Relaxed structures: Pmn21 WTe2(001) on P63/mcm Ti5Si3(10-11)

6 cells of WTe2(001) on 2 of Ti5Si3(10-11), with [210] along [11-2-3]; the film is strained by −2.9% and −4.4% in the plane and +4.3% along its normal. The learned potential PET-MAD placed the film on the substrate, for up to three pairs of terminations. DFT then relaxed up to 6 Å on each side of the interface, with the rest of the substrate held and the rest of the film rigid, and the same atoms of each slab alone.

The interface (36 Si, 48 Te, 60 Ti and 24 W atoms), relaxed in r2SCAN+rVV10:
168
Lattice="-3.72 8.2195 0 -11.16 -8.2195 0 0 0 38.4" pbc="T T F"
Ti -7.338 -1.895 6.997
Ti -3.618 6.325 6.997
Si -5.863 -4.138 7.149
Si -2.143 4.081 7.149
Si -8.111 0.535 7.331
Si -0.671 0.535 7.331
Ti -11.04 -5.171 7.502
Ti -13.007 0.364 7.535
Ti -5.567 0.364 7.535
Ti -7.32 3.048 7.502
Si -9.711 -3.002 7.755
Si -5.991 5.218 7.755
Ti -12.053 -2.259 8.44
Ti -4.613 -2.259 8.44
Ti -10.183 1.747 8.354
Ti -2.743 1.747 8.354
Si -8.896 -5.769 8.9
Si -5.176 2.45 8.9
Ti -7.501 -3.533 8.951
Ti -3.781 4.687 8.951
Ti -9.313 -1.031 9.266
Ti -1.873 -1.031 9.266
Si -14.104 -1.088 9.362
Si -6.665 -1.088 9.362
Si -12.604 -4.596 9.628
Si -8.884 3.623 9.628
Ti -11.154 -6.777 9.657
Ti -7.434 1.443 9.657
Ti -10.226 -3.911 10.296
Ti -12.088 0.172 10.312
Ti -4.648 0.172 10.312
Ti -6.506 4.308 10.296
Ti -7.415 -5.131 10.947
Si -9.695 0.898 10.877
Si -2.255 0.898 10.877
Ti -3.695 3.089 10.947
Ti -13.006 -2.689 11.319
Si -8.235 -2.653 11.292
Ti -5.566 -2.689 11.319
Si -4.515 5.567 11.292
Si -9.69 -6.219 11.716
Ti -7.446 -0.177 11.659
Si -5.97 2.001 11.716
Ti -3.726 8.043 11.659
Ti -12.09 -5.521 12.29
Ti -10.23 -1.411 12.29
Ti -2.79 -1.411 12.29
Ti -8.37 2.698 12.29
Si -12.625 -0.702 12.859
Si -5.174 -0.684 12.865
Ti -11.163 1.494 12.959
Ti -3.734 1.511 12.993
Ti -9.285 -4.275 13.316
Si -6.625 -4.244 13.269
Si -2.911 3.974 13.251
Ti -5.571 3.931 13.359
Ti -7.43 -1.775 13.637
Ti -3.751 6.435 13.619
Si -8.902 0.4 13.724
Si -1.466 0.409 13.713
Ti -10.22 -7.096 14.271
Ti -12.098 -3.004 14.277
Ti -4.629 -3.002 14.28
Ti -6.511 1.119 14.335
Si -9.706 -2.312 14.923
Ti -11.177 -0.154 14.916
Ti -3.709 -0.178 14.947
Si -5.973 5.88 14.995
Ti -9.306 2.399 15.242
Ti -1.879 2.383 15.255
Si -8.21 -5.908 15.369
Si -4.494 2.265 15.478
Ti -7.411 -3.422 15.613
Ti -3.681 4.761 15.578
Si -13.434 -1.186 15.677
Si -5.949 -1.208 15.759
Ti -10.276 -4.666 16.154
Ti -8.387 -0.435 16.259
Ti -0.932 -0.42 16.264
Ti -6.498 3.589 16.318
Si -12.616 -3.888 16.838
Si -8.871 4.377 16.793
Ti -11.266 -1.698 17.098
Si -10.466 0.84 17.149
Si -2.972 0.86 17.139
Ti -13.146 0.823 17.216
Ti -3.73 -1.683 17.254
Si -9.039 -2.755 17.367
Ti -5.603 0.723 17.418
Si -5.176 5.502 17.472
Ti -7.477 -5.029 17.775
Ti -3.71 3.299 17.905
Ti -8.368 1.937 17.975
Ti -2.786 6.121 18.042
Ti -11.977 -6.032 18.103
Ti -6.589 -2.037 18.135
Te -6.053 2.819 19.423
Te -14.604 0.127 19.576
Te -5.493 -4.039 19.741
Te -11.581 -1.222 19.818
Te -2.856 1.634 19.936
Te -8.517 -2.497 20.015
Te -2.705 -1.9 20.266
Te -5.667 -0.487 20.297
Te -8.214 -5.972 20.458
Te -11.21 -4.64 20.456
Te -8.828 0.89 20.548
Te -3.221 4.947 20.473
W -7.296 4.129 21.73
W -12.944 0.053 21.808
W -0.98 1.435 21.868
W -4.276 2.858 21.869
W -4.29 7.016 21.913
W -6.666 -2.627 21.952
W -9.828 -1.249 21.958
W -3.55 0.144 22.001
W -6.557 1.491 21.984
W -9.076 -3.971 22.142
W -12.173 -2.646 22.058
W -9.864 2.961 22.104
Te -4.471 -2.044 23.433
Te -5.213 4.866 23.428
Te -10.084 -6.152 23.548
Te -7.621 -0.602 23.539
Te -10.825 0.753 23.53
Te -2.07 3.409 23.474
Te -13.62 -1.401 23.968
Te -1.75 0.012 24.014
Te -7.926 2.758 23.985
Te -10.463 -2.73 24.134
Te -4.838 1.371 24.051
Te -7.316 -4.024 24.181
Te -11.816 -5.776 27.209
Te -6.236 -1.666 27.209
Te -9.335 -0.296 27.209
Te -12.435 1.074 27.209
Te -3.756 3.814 27.209
Te -6.856 5.184 27.209
Te -9.021 -3.709 27.776
Te -12.121 -2.339 27.776
Te -3.441 0.401 27.776
Te -6.541 1.771 27.776
Te -9.641 3.141 27.776
Te -4.061 7.251 27.776
W -10.515 -7.03 29.232
W -4.935 -2.92 29.232
W -8.035 -1.55 29.232
W -11.135 -0.18 29.232
W -2.455 2.56 29.232
W -5.555 3.93 29.232
W -8.064 -5.733 29.431
W -11.164 -4.363 29.431
W -2.484 -1.623 29.431
W -5.584 -0.253 29.431
W -8.684 1.117 29.431
W -3.104 5.227 29.431
Te -7.081 -3.583 30.888
Te -10.181 -2.213 30.888
Te -13.281 -0.843 30.888
Te -1.502 0.526 30.888
Te -4.601 1.896 30.888
Te -7.702 3.266 30.888
Te -9.859 -5.617 31.449
Te -4.279 -1.508 31.449
Te -7.379 -0.138 31.449
Te -10.479 1.232 31.449
Te -1.799 3.972 31.449
Te -4.899 5.342 31.449

The strained slab of Pmn21 WTe2(001) alone (48 Te and 24 W atoms), relaxed in r2SCAN+rVV10:
72
Lattice="-3.72 8.2195 0 -11.16 -8.2195 0 0 0 25.6" pbc="T T F"
Te -10.983 -8.039 6.975
Te -5.402 -3.929 6.975
Te -8.502 -2.559 6.975
Te -11.602 -1.189 6.975
Te -2.922 1.551 6.975
Te -6.023 2.92 6.974
Te -8.202 -6.018 7.569
Te -11.303 -4.647 7.569
Te -2.622 -1.908 7.569
Te -5.722 -0.538 7.569
Te -8.822 0.832 7.569
Te -3.243 4.942 7.569
W -6.71 -2.689 8.985
W -9.81 -1.319 8.985
W -12.91 0.051 8.985
W -1.13 1.421 8.985
W -4.231 2.791 8.985
W -7.33 4.16 8.985
W -9.132 -3.976 9.206
W -12.231 -2.606 9.206
W -3.551 0.134 9.207
W -6.652 1.504 9.206
W -9.751 2.874 9.207
W -4.172 6.984 9.207
Te -10.122 -6.13 10.618
Te -4.542 -2.021 10.618
Te -7.642 -0.651 10.619
Te -10.742 0.719 10.618
Te -2.062 3.459 10.618
Te -5.162 4.829 10.619
Te -7.337 -4.099 11.219
Te -10.437 -2.729 11.219
Te -13.537 -1.359 11.219
Te -1.757 0.011 11.22
Te -4.857 1.38 11.219
Te -7.957 2.751 11.22
Te -11.458 -4.949 14.392
Te -5.878 -0.839 14.392
Te -8.978 0.53 14.392
Te -12.078 1.9 14.392
Te -3.398 4.64 14.392
Te -6.498 6.01 14.392
Te -8.664 -2.882 14.959
Te -11.763 -1.512 14.959
Te -3.084 1.228 14.959
Te -6.184 2.598 14.959
Te -9.284 3.967 14.959
Te -3.704 8.077 14.959
W -10.157 -6.203 16.415
W -4.577 -2.094 16.415
W -7.677 -0.724 16.415
W -10.777 0.646 16.415
W -2.097 3.386 16.415
W -5.197 4.756 16.415
W -7.706 -4.906 16.614
W -10.806 -3.536 16.614
W -2.126 -0.796 16.614
W -5.226 0.574 16.614
W -8.326 1.944 16.614
W -2.746 6.054 16.614
Te -6.724 -2.757 18.072
Te -9.824 -1.387 18.072
Te -12.924 -0.017 18.072
Te -1.144 1.353 18.072
Te -4.244 2.723 18.072
Te -7.344 4.093 18.072
Te -9.501 -4.791 18.632
Te -12.601 -3.421 18.632
Te -3.921 -0.681 18.632
Te -7.021 0.689 18.632
Te -10.121 2.059 18.632
Te -4.541 6.169 18.632

The interface (36 Si, 48 Te, 60 Ti and 24 W atoms), relaxed in r2SCAN+rVV10:
168
Lattice="-3.72 8.2195 0 -11.16 -8.2195 0 0 0 38.4" pbc="T T F"
Ti -8.294 -4.96 6.832
Ti -4.574 3.259 6.832
Si -5.943 -4.106 7.238
Ti -7.367 -1.942 7.215
Si -2.223 4.114 7.238
Ti -3.647 6.278 7.215
Si -8.123 0.484 7.613
Si -0.683 0.484 7.613
Ti -12.972 0.522 7.744
Ti -5.532 0.522 7.744
Ti -11.091 -5.232 7.766
Ti -7.371 2.988 7.766
Si -9.675 -3.083 7.941
Si -5.955 5.137 7.941
Ti -10.226 1.768 8.579
Ti -2.786 1.768 8.579
Ti -12.088 -2.303 8.665
Ti -4.648 -2.303 8.665
Si -8.903 -5.71 9.203
Si -5.183 2.509 9.203
Ti -7.45 -3.513 9.266
Ti -3.73 4.706 9.266
Ti -9.323 -1.074 9.511
Ti -1.883 -1.073 9.511
Si -14.106 -1.054 9.557
Si -6.666 -1.054 9.557
Ti -11.154 -6.778 9.92
Si -12.607 -4.624 9.942
Ti -7.434 1.442 9.92
Si -8.887 3.596 9.942
Ti -10.24 -3.894 10.572
Ti -12.094 0.176 10.56
Ti -4.654 0.176 10.56
Ti -6.52 4.325 10.572
Si -9.701 0.892 11.127
Si -2.261 0.892 11.127
Ti -7.42 -5.13 11.247
Ti -3.7 3.089 11.247
Ti -13.015 -2.675 11.561
Si -8.245 -2.655 11.566
Ti -5.575 -2.675 11.561
Si -4.525 5.565 11.566
Ti -7.445 -0.188 11.9
Ti -3.725 8.032 11.9
Si -9.696 -6.227 11.992
Si -5.976 1.993 11.992
Ti -12.09 -5.521 12.554
Ti -10.23 -1.411 12.554
Ti -2.79 -1.411 12.554
Ti -8.37 2.698 12.554
Si -12.618 -0.685 13.107
Si -5.192 -0.701 13.13
Ti -3.719 1.491 13.226
Ti -11.175 1.508 13.261
Si -6.622 -4.249 13.548
Ti -9.291 -4.28 13.621
Ti -5.581 3.966 13.57
Si -2.901 3.966 13.551
Ti -7.48 -1.782 13.887
Ti -3.718 6.446 13.895
Si -8.9 0.425 13.979
Si -1.451 0.419 13.987
Ti -12.062 -2.987 14.507
Ti -10.218 -7.116 14.586
Ti -4.655 -2.999 14.571
Ti -6.501 1.14 14.556
Ti -11.158 -0.177 15.191
Ti -3.728 -0.129 15.187
Si -5.987 5.913 15.201
Si -9.697 -2.343 15.279
Si -4.464 2.329 15.623
Ti -9.302 2.372 15.588
Ti -1.812 2.403 15.57
Si -8.232 -5.939 15.735
Ti -7.389 -3.431 15.868
Si -6 -1.144 15.921
Ti -3.704 4.806 15.87
Si -13.376 -1.246 16.018
Ti -6.518 3.567 16.429
Ti -8.406 -0.424 16.522
Ti -0.923 -0.442 16.504
Ti -10.25 -4.624 16.572
Si -12.61 -3.734 17.023
Si -8.891 4.314 17.176
Ti -3.84 -1.662 17.357
Si -10.518 0.883 17.409
Si -3.014 0.89 17.423
Ti -5.624 0.853 17.458
Ti -11.172 -1.626 17.559
Ti -13.121 0.72 17.62
Si -5.329 5.471 17.63
Si -8.939 -2.711 17.729
Ti -3.761 3.221 18.026
Ti -7.5 -4.897 18.147
Ti -6.528 -2.058 18.267
Ti -2.874 6.201 18.395
Te -9.896 -5.332 19.777
Te -7.302 0.286 19.796
Te -4.241 -1.161 20.038
Te -13.001 -3.923 20.085
Te -10.324 1.702 20.174
Te -4.871 5.81 20.26
Te -10.231 -1.817 20.545
Te -13.217 -0.39 20.51
Te -7.02 -3.246 20.654
Te -1.52 0.93 20.698
Te -4.583 2.337 20.669
Te -7.564 3.666 20.685
W -8.175 -5.304 22.019
W -11.106 -3.989 22.016
W -5.608 0.138 22.003
W -7.998 -1.172 22.127
W -8.454 1.47 22.06
W -10.481 -6.641 22.218
W -2.49 -1.172 22.191
W -11.107 0.258 22.232
W -3.024 5.642 22.181
W -4.858 -2.567 22.281
W -2.476 2.993 22.353
W -5.45 4.327 22.384
Te -9.621 3.456 23.631
Te -8.986 -3.287 23.656
Te -12.015 -1.931 23.685
Te -3.476 0.815 23.764
Te -6.44 2.135 23.772
Te -4.01 7.685 23.763
Te -6.244 -1.306 24.215
Te -9.268 0.058 24.202
Te -11.746 -5.381 24.269
Te -12.404 1.481 24.258
Te -3.675 4.256 24.412
Te -6.858 5.543 24.359
Te -7.581 -4.33 27.458
Te -10.681 -2.96 27.458
Te -13.781 -1.59 27.458
Te -2.001 -0.221 27.458
Te -5.101 1.149 27.458
Te -8.201 2.519 27.458
Te -10.367 -6.373 28.025
Te -4.787 -2.263 28.025
Te -7.887 -0.893 28.025
Te -10.987 0.477 28.025
Te -2.307 3.217 28.025
Te -5.407 4.587 28.025
W -9.38 -4.214 29.481
W -12.48 -2.844 29.481
W -3.8 -0.104 29.481
W -6.9 1.265 29.481
W -10 2.635 29.481
W -4.42 6.745 29.481
W -6.929 -2.917 29.68
W -10.029 -1.547 29.68
W -13.129 -0.177 29.68
W -1.349 1.193 29.68
W -4.449 2.563 29.68
W -7.549 3.933 29.68
Te -11.527 -4.877 31.137
Te -5.947 -0.768 31.137
Te -9.047 0.602 31.137
Te -12.147 1.972 31.137
Te -3.467 4.712 31.137
Te -6.567 6.082 31.137
Te -8.724 -2.802 31.698
Te -11.824 -1.432 31.698
Te -3.144 1.308 31.698
Te -6.244 2.678 31.698
Te -9.344 4.048 31.698
Te -3.764 8.158 31.698

The interface (36 Si, 48 Te, 60 Ti and 24 W atoms), relaxed in r2SCAN+rVV10:
168
Lattice="-3.72 8.2195 0 -11.16 -8.2195 0 0 0 38.4" pbc="T T F"
Ti -8.293 -4.993 6.904
Ti -4.573 3.226 6.904
Ti -10.425 -0.671 7.071
Ti -2.985 -0.671 7.071
Si -5.96 -4.116 7.312
Ti -7.326 -1.91 7.287
Si -2.24 4.103 7.312
Ti -3.606 6.31 7.287
Si -8.2 0.494 7.612
Si -0.76 0.494 7.612
Ti -12.995 0.514 7.843
Ti -5.555 0.514 7.843
Ti -11.096 -5.191 7.859
Ti -7.376 3.029 7.859
Si -9.665 -3.019 7.975
Si -5.945 5.2 7.975
Ti -12.086 -2.306 8.716
Ti -4.646 -2.306 8.716
Ti -10.232 1.757 8.652
Ti -2.792 1.757 8.652
Si -8.912 -5.717 9.29
Ti -7.469 -3.527 9.335
Si -5.192 2.502 9.29
Ti -3.749 4.692 9.335
Ti -9.303 -1.074 9.648
Ti -1.863 -1.074 9.648
Si -14.089 -1.083 9.665
Si -6.649 -1.083 9.665
Ti -11.163 -6.798 9.976
Si -12.609 -4.628 10.023
Ti -7.443 1.421 9.976
Si -8.889 3.591 10.023
Ti -12.077 0.171 10.64
Ti -4.637 0.171 10.64
Ti -10.239 -3.901 10.651
Ti -6.519 4.318 10.651
Si -9.694 0.901 11.218
Si -2.254 0.901 11.218
Ti -7.423 -5.134 11.33
Ti -3.703 3.086 11.33
Ti -13.013 -2.682 11.649
Ti -5.573 -2.682 11.649
Si -8.243 -2.667 11.653
Si -4.523 5.552 11.653
Ti -7.44 -0.198 11.971
Ti -3.72 8.021 11.971
Si -9.701 -6.239 12.069
Si -5.981 1.98 12.069
Ti -12.09 -5.521 12.637
Ti -10.23 -1.411 12.638
Ti -2.79 -1.411 12.638
Ti -8.37 2.698 12.637
Si -12.631 -0.696 13.225
Si -5.179 -0.681 13.193
Ti -11.16 1.505 13.316
Ti -3.729 1.497 13.329
Ti -9.292 -4.287 13.646
Si -6.619 -4.24 13.612
Si -2.913 3.972 13.629
Ti -5.582 3.944 13.69
Ti -7.431 -1.76 14.008
Si -8.881 0.434 14.026
Ti -3.745 6.449 13.993
Si -1.462 0.417 14.063
Ti -10.228 -7.076 14.633
Ti -4.613 -2.993 14.575
Ti -12.107 -3.01 14.669
Ti -6.495 1.12 14.659
Si -9.722 -2.356 15.245
Ti -3.735 -0.178 15.282
Ti -11.124 -0.146 15.259
Si -5.978 5.883 15.377
Ti -9.255 2.4 15.63
Ti -1.857 2.378 15.638
Si -8.209 -5.917 15.711
Si -4.505 2.328 15.747
Ti -7.413 -3.454 15.914
Si -13.413 -1.119 16.032
Ti -3.631 4.823 15.965
Si -5.935 -1.296 16.181
Ti -8.39 -0.467 16.485
Ti -10.268 -4.67 16.576
Ti -0.939 -0.363 16.622
Ti -6.539 3.596 16.656
Si -5.164 -3.74 17.07
Si -12.621 -3.924 17.234
Ti -11.253 -1.716 17.337
Si -10.354 0.846 17.502
Si -3.05 0.893 17.459
Ti -3.701 -1.651 17.631
Ti -5.617 0.809 17.617
Si -9.001 -2.724 17.673
Ti -12.915 0.858 17.662
Si -5.176 5.549 17.742
Ti -7.455 -5.049 18.046
Ti -3.801 3.311 18.155
Te -6.275 2.853 19.71
Te -11.178 -8.014 19.761
Te -11.795 -1.229 19.94
Te -5.647 -3.902 20.002
Te -2.98 1.672 20.149
Te -8.613 -2.418 20.241
Te -2.869 -1.858 20.53
Te -5.857 -0.481 20.482
Te -3.419 4.938 20.459
Te -8.406 -5.915 20.592
Te -11.375 -4.601 20.616
Te -9.061 0.878 20.6
W -13.119 0.092 21.908
W -7.507 4.177 21.939
W -1.088 1.413 21.978
W -4.562 2.903 21.955
W -4.323 6.97 22.044
W -6.732 -2.667 22.104
W -10.131 -1.196 22.071
W -6.849 1.526 22.126
W -12.453 -2.615 22.162
W -3.777 0.235 22.186
W -9.271 -3.895 22.321
W -9.986 2.922 22.258
Te -2.283 3.417 23.533
Te -7.85 -0.609 23.601
Te -5.362 4.902 23.588
Te -10.247 -6.121 23.673
Te -4.646 -1.97 23.659
Te -11.015 0.778 23.691
Te -13.764 -1.349 24.133
Te -1.896 0.022 24.12
Te -5.081 1.451 24.194
Te -8.126 2.768 24.187
Te -7.472 -4.026 24.326
Te -10.706 -2.698 24.256
Te -11.945 -5.616 27.392
Te -6.365 -1.506 27.392
Te -9.465 -0.136 27.392
Te -12.565 1.234 27.392
Te -3.885 3.973 27.392
Te -6.985 5.343 27.392
Te -9.151 -3.549 27.959
Te -12.251 -2.179 27.959
Te -3.571 0.561 27.959
Te -6.671 1.931 27.959
Te -9.771 3.301 27.959
Te -4.191 7.411 27.959
W -10.644 -6.87 29.415
W -5.064 -2.76 29.415
W -8.164 -1.39 29.415
W -11.264 -0.02 29.415
W -2.584 2.72 29.415
W -5.684 4.089 29.415
W -8.193 -5.573 29.614
W -11.293 -4.203 29.614
W -2.613 -1.463 29.614
W -5.713 -0.093 29.614
W -8.813 1.277 29.614
W -3.233 5.387 29.614
Te -7.211 -3.423 31.071
Te -10.311 -2.053 31.071
Te -13.411 -0.684 31.071
Te -1.631 0.686 31.071
Te -4.731 2.056 31.071
Te -7.831 3.426 31.071
Te -9.988 -5.457 31.632
Te -4.408 -1.348 31.632
Te -7.508 0.022 31.632
Te -10.608 1.392 31.632
Te -1.928 4.132 31.632
Te -5.028 5.502 31.632
